Relaxed structures from a DFT study of the aqueous cleavage of the Al-N bond of Al(OH)2(H2O)-NHAl(OH)2(H2O) (a cluster model of AlN) by HF2⁻; 3 further explicit waters

They can include metastable forms and fragments. Learned potentials proposed many of the starting structures.

The reactants' complex (2 Al, 2 F, 16 H, 1 N and 9 O atoms, charge -1, singlet), relaxed in B3LYP-D4 in a continuum of water:
30
pbc="F F F"
O -1.05 2.262 -1.795
Al 0.148 1.12 -1.221
O 1.803 1.602 -1.344
O -0.127 -0.439 -2.135
N -0.353 0.748 0.586
Al 0.186 -0.908 1.363
O 1.717 -1.406 0.537
O 0.678 -0.709 3.028
O -1.126 -2 0.997
F 3.421 0.316 0.399
F 1.48 -2.232 -1.78
O -3.468 1.159 -1.153
O 2.687 1.269 2.791
O -2.414 -1.401 -1.328
H -1.019 2.554 -2.717
H 2.446 1.173 -0.734
H -1.032 -0.854 -1.933
H 0.577 -1.211 -2.032
H 0.003 1.513 1.172
H 2.488 -0.685 0.491
H 0.008 -0.458 3.678
H -1.081 -2.924 1.276
H -1.375 0.819 0.654
H 1.641 -1.807 -0.409
H -2.63 1.633 -1.395
H -3.688 1.478 -0.265
H 3.017 0.981 1.906
H 1.983 0.612 2.988
H -2.876 -0.542 -1.178
H -2.045 -1.664 -0.446

The products' complex (2 Al, 2 F, 16 H, 1 N and 9 O atoms, charge -1, singlet), relaxed in B3LYP-D4 in a continuum of water:
30
pbc="F F F"
O 2.604 -2.532 -1.073
Al 1.175 -1.778 -0.42
O -0.193 -1.881 -1.525
O 0.859 -2.251 1.238
N 1.428 0.154 -0.404
Al -1.973 -0.019 1.293
O -2.233 -0.287 -0.416
O -0.605 1.031 1.624
O -1.648 1.948 -1.867
F -3.404 0.669 1.927
F -1.716 -1.528 2.093
O -0.073 0.198 -3.401
O -0.221 3.26 0.178
O 1.486 -0.259 3.026
H 3.32 -2.771 -0.47
H -0.508 -2.75 -1.81
H -0.066 -2.176 1.54
H 0.095 0.698 2.224
H 0.705 0.596 0.189
H 2.341 0.139 2.803
H 2.336 0.441 -0.027
H -1.93 1.164 -1.327
H 1.379 -1.01 2.387
H 1.345 0.565 -1.34
H -0.132 -0.591 -2.817
H -1.579 -0.88 -0.847
H -0.356 2.486 0.79
H -0.717 3.99 0.578
H -1.134 2.492 -1.229
H -0.586 0.884 -2.917

An intermediate (2 Al, 2 F, 16 H, 1 N and 9 O atoms, charge -1, singlet), relaxed in B3LYP-D4 in a continuum of water:
30
pbc="F F F"
O 1.22 -2.063 -0.462
Al 1.677 -0.351 -0.513
O 0.965 0.525 -1.857
O 3.408 -0.075 -0.472
N 1.048 0.374 1.153
Al -0.782 0.607 1.606
O -1.622 1.493 0.323
O -1.452 -0.984 1.912
O -1.843 0.017 -1.939
F -0.866 1.614 2.982
F -1.129 3.75 -0.139
O 1.253 3.227 -1.466
O -1.509 -2.257 -0.551
O 0.62 -2.86 2.137
H 1.709 -2.673 -1.033
H 0.015 0.383 -2.029
H 3.924 -0.302 -1.257
H -0.152 -2.257 2.205
H 1.485 1.302 1.226
H -1.778 1.016 -0.531
H 1.487 -0.172 1.904
H -2.599 0.023 -2.543
H 0.94 -2.677 1.225
H 0.433 3.48 -0.995
H -1.639 -1.869 0.346
H 1.15 2.254 -1.622
H -0.522 -2.29 -0.616
H -2.258 -1.055 2.442
H -1.82 -0.885 -1.513
H -1.365 2.704 0.079

An intermediate (2 Al, 2 F, 16 H, 1 N and 9 O atoms, charge -1, singlet), relaxed in B3LYP-D4 in a continuum of water:
30
pbc="F F F"
O 1.151 -1.853 -0.254
Al 1.554 -0.21 -0.719
O 0.736 0.38 -2.184
O 3.286 -0.075 -0.975
N 0.992 1.01 0.646
Al -0.678 0.861 1.623
O -1.668 1.417 -0.018
O -1.779 -0.556 1.646
O -1.903 -0.349 -2.038
F 0.206 0.286 3.094
F -1.145 2.371 2.343
O 1.571 -2.004 2.48
O -1.623 -2.395 -0.242
O -0.309 2.867 -1.871
H 0.215 -2.134 -0.293
H 1.147 0.166 -3.033
H 3.871 -0.515 -0.344
H 0.16 2.015 -2.071
H 1.031 1.944 0.223
H -1.867 0.707 -0.691
H 1.733 1.017 1.355
H -1.889 -1.199 -1.544
H 0.384 3.478 -1.578
H 1.445 -1.998 1.5
H -2.134 -3.184 -0.012
H 1.098 -1.196 2.775
H -1.748 -1.737 0.508
H -1.658 -1.078 2.451
H -0.949 -0.153 -2.213
H -1.23 2.118 -0.567

A reactant or product on its own (2 F, 7 H and 3 O atoms, charge -1, singlet), relaxed in B3LYP-D4 in a continuum of water:
12
pbc="F F F"
F 0.454 1.694 1.569
O -0.512 -0.75 1.789
O 0.57 0.216 -2.313
O -0.768 -1.706 -0.762
F 1.066 2.262 -0.558
H -0.125 0.161 1.73
H 0.77 1.99 0.48
H 0.129 -1.264 2.304
H 0.086 -0.455 -1.78
H 0.743 0.951 -1.686
H -0.693 -1.38 0.171
H -1.72 -1.718 -0.945
